Relaxed surfaces of Ru3O3F8 (P4/mcc)

Miller indices refer to the conventional cell with roughly a = 7.6 Å, c = 7.3 Å. A slab's termination, or an adsorbate's site, needn't be the most stable one. Unless it was free, the lattice is the bulk crystal's, which may come from another functional.

A (210) slab (48 F, 18 O and 18 Ru atoms, net moment 1 μB), relaxed in r2SCAN with the first 32 atoms held:
84
Lattice="7.3153 0 0 0 16.9807 0 0 0 26.0093" pbc="T T F"
F 3.658 0.314 10.863
F 3.658 3.268 11.048
F 0 11.605 11.042
F 0 8.916 11.085
F 0 3.747 12.007
F 3.658 12.151 12.133
F 0 6.484 12.151
F 3.658 14.983 12.168
Ru 0 10.188 12.432
O 1.829 10.188 12.432
Ru 3.658 10.188 12.432
O 5.486 10.188 12.432
F 3.658 5.394 12.697
F 3.658 8.226 12.732
F 0 13.893 12.714
F 0 16.63 12.858
F 3.658 0.128 13.816
F 0 8.772 13.822
F 0 11.461 13.779
F 3.658 3.082 14.002
Ru 0 6.792 14.131
O 1.829 6.792 14.131
Ru 3.658 6.792 14.131
O 5.486 6.792 14.131
Ru 0 15.283 14.131
O 1.829 15.283 14.131
Ru 3.658 15.283 14.131
O 5.486 15.283 14.131
F 3.658 10.502 14.259
F 0 4.813 14.439
F 3.658 13.456 14.445
F 0 2.124 14.482
F 0 0.864 7.088
F 3.658 0.16 7.159
O 1.815 2.925 7.532
O 5.5 2.925 7.532
Ru 3.658 3.084 7.518
F 0 15.172 7.66
Ru 0 2.712 7.869
Ru 0 16.676 8.728
F 3.658 4.811 8.772
F 0 4.389 8.874
O 1.796 16.807 8.919
O 5.519 16.807 8.919
F 0 13.071 8.967
F 3.658 1.845 9.088
Ru 3.658 16.911 9.058
F 3.658 14.921 9.255
F 3.658 12.286 9.357
F 0 1.738 9.522
F 0 6.667 9.654
F 3.658 6.927 10.408
F 0 15.501 10.388
F 3.658 9.863 10.609
O 1.828 5.099 10.725
Ru 3.658 5.097 10.726
O 5.487 5.099 10.725
Ru 0 5.164 10.745
Ru 3.658 13.54 10.713
Ru 0 13.562 10.727
O 1.839 13.585 10.769
O 5.477 13.585 10.769
F 0 13.861 15.308
F 3.658 5.387 15.499
F 3.658 8.139 15.52
F 0 16.501 15.494
Ru 3.658 3.333 15.84
O 1.828 3.385 15.832
O 5.487 3.385 15.832
Ru 0 3.336 15.878
F 3.658 15.579 15.938
F 0 7.153 16.04
F 3.658 1.55 16.214
F 0 10.037 16.495
F 0 2.015 17.136
F 0 4.67 17.165
F 3.658 10.482 17.334
F 3.658 3.8 17.627
Ru 3.658 8.657 17.647
Ru 0 8.619 17.684
O 1.801 8.677 17.743
O 5.515 8.677 17.743
F 3.658 6.881 18.181
F 0 7.316 18.994

A (112) slab (64 F, 24 O and 24 Ru atoms), relaxed in r2SCAN with the first 46 atoms held:
112
Lattice="10.7396 0 0 0 12.9943 0 0 0 25.9951" pbc="T T F"
F 4.318 2.623 10.735
F 9.821 2.647 10.718
F 1.052 9.12 10.735
F 6.288 9.144 10.718
Ru 2.685 1.899 11.228
Ru 8.055 1.899 11.228
O 0 5.148 11.228
Ru 2.685 8.396 11.228
Ru 8.055 8.396 11.228
O 5.37 11.645 11.228
F 1.052 1.176 11.72
F 6.288 1.152 11.737
F 9.821 7.649 11.737
F 4.318 7.673 11.72
F 8.93 0.549 12.147
F 7.179 7.047 12.147
F 3.589 0.439 12.222
F 1.78 6.936 12.222
O 2.685 2.929 12.739
O 8.055 2.929 12.739
Ru 0 6.177 12.739
O 2.685 9.426 12.739
O 8.055 9.426 12.739
Ru 5.37 12.675 12.739
F 3.56 5.308 13.331
F 8.959 5.419 13.256
F 1.809 11.805 13.331
F 7.15 11.916 13.256
F 0.918 4.706 13.741
F 4.452 11.203 13.741
F 6.421 4.682 13.758
F 9.688 11.179 13.758
O 5.37 0.71 14.251
Ru 2.685 3.958 14.251
Ru 8.055 3.958 14.251
O 0 7.207 14.251
Ru 2.685 10.456 14.251
Ru 8.055 10.456 14.251
F 9.688 3.235 14.743
F 6.421 9.732 14.743
F 4.452 3.211 14.76
F 0.918 9.708 14.76
F 7.15 2.498 15.245
F 1.809 2.608 15.17
F 8.959 8.995 15.245
F 3.56 9.106 15.17
F 3.295 0.321 6.721
F 2.077 6.816 6.72
F 6.45 0.079 7.091
F 8.724 1.253 7.077
F 9.658 6.58 7.091
F 7.383 7.75 7.079
F 6.953 5.234 7.624
F 9.156 11.731 7.625
F 0.871 0.263 7.655
F 4.5 6.762 7.657
Ru 8.185 6.451 8.134
Ru 7.924 12.948 8.134
O 0.079 3.137 8.303
F 3.401 4.52 8.325
Ru 2.823 6.24 8.27
O 5.291 9.635 8.303
F 1.972 11.016 8.32
Ru 2.547 12.737 8.269
F 0.913 5.6 8.742
F 4.457 12.097 8.742
F 9.006 4.85 9.124
F 7.104 11.347 9.125
O 8.125 0.736 9.637
O 2.659 0.83 9.577
O 7.986 7.234 9.637
O 2.709 7.33 9.575
Ru 0.016 4.108 9.674
Ru 5.354 10.605 9.675
F 7.161 3.142 10.191
F 1.83 3.384 10.247
F 8.948 9.639 10.191
F 3.54 9.881 10.247
Ru 5.266 1.668 15.747
Ru 0.105 8.165 15.747
O 2.667 4.906 15.79
O 2.705 11.405 15.788
O 7.937 5.046 15.857
O 8.17 11.541 15.856
F 3.455 0.94 16.05
F 1.915 7.433 16.047
F 4.562 6.425 16.317
F 0.81 12.927 16.312
F 10.082 6.489 16.518
F 6.027 12.986 16.519
Ru 2.905 6.138 17.225
Ru 2.464 12.64 17.223
F 8.224 1.312 17.303
O 5.183 2.542 17.346
Ru 8.341 6.044 17.317
F 7.883 7.813 17.298
O 0.19 9.036 17.349
Ru 7.767 12.538 17.317
F 1.306 5.438 17.927
F 4.062 11.938 17.926
Ru 5.739 4.03 18.192
F 6.566 5.834 18.237
Ru 10.372 10.523 18.194
F 9.543 12.327 18.234
O 2.201 0.855 18.332
F 3.905 4.789 18.306
O 3.166 7.352 18.33
F 1.464 11.287 18.302
F 7.417 3.403 18.614
F 8.7 9.892 18.629
O 9.152 5.529 18.665
O 6.956 12.016 18.663

A (001) slab (32 F, 12 O and 12 Ru atoms), relaxed in r2SCAN with the first 25 atoms held:
56
Lattice="7.594 0 0 0 7.594 0 0 0 29.0506" pbc="T T F"
Ru 0 0 12.696
Ru 3.797 0 12.696
F 5.686 0.61 12.696
F 3.261 1.774 12.696
F 0.61 1.908 12.696
F 5.82 3.261 12.696
Ru 0 3.797 12.696
F 1.774 4.333 12.696
F 6.984 5.686 12.696
F 4.333 5.82 12.696
F 1.908 6.984 12.696
O 0 0 14.525
O 3.797 0 14.525
O 0 3.797 14.525
Ru 0 0 16.354
Ru 3.797 0 16.354
F 1.908 0.61 16.354
F 4.333 1.774 16.354
F 6.984 1.908 16.354
F 1.774 3.261 16.354
Ru 0 3.797 16.354
F 5.82 4.333 16.354
F 0.61 5.686 16.354
F 3.261 5.82 16.354
F 5.686 6.984 16.354
O 3.797 0 7.297
F 1.505 3.416 8.069
F 6.089 4.178 8.069
F 7.009 1.881 8.841
F 0.585 5.713 8.841
F 1.871 0.654 8.945
F 5.723 6.94 8.945
Ru 3.797 0 8.961
Ru 0 3.797 9.007
Ru 0 0 9.109
F 4.298 1.808 9.205
F 3.296 5.786 9.205
O 0 3.797 10.735
O 0 0 10.855
O 3.797 0 10.893
O 0 0 18.17
O 0 3.797 18.199
O 3.797 0 18.317
F 5.767 3.305 19.887
F 1.827 4.289 19.887
Ru 0 0 20.049
Ru 3.797 0 20.017
F 0.668 1.901 19.986
F 6.926 5.693 19.986
F 5.677 0.632 20.066
Ru 0 3.797 20.051
F 1.917 6.962 20.066
F 3.362 1.477 20.964
F 4.232 6.117 20.964
O 0 0 21.742
O 0 3.797 21.699
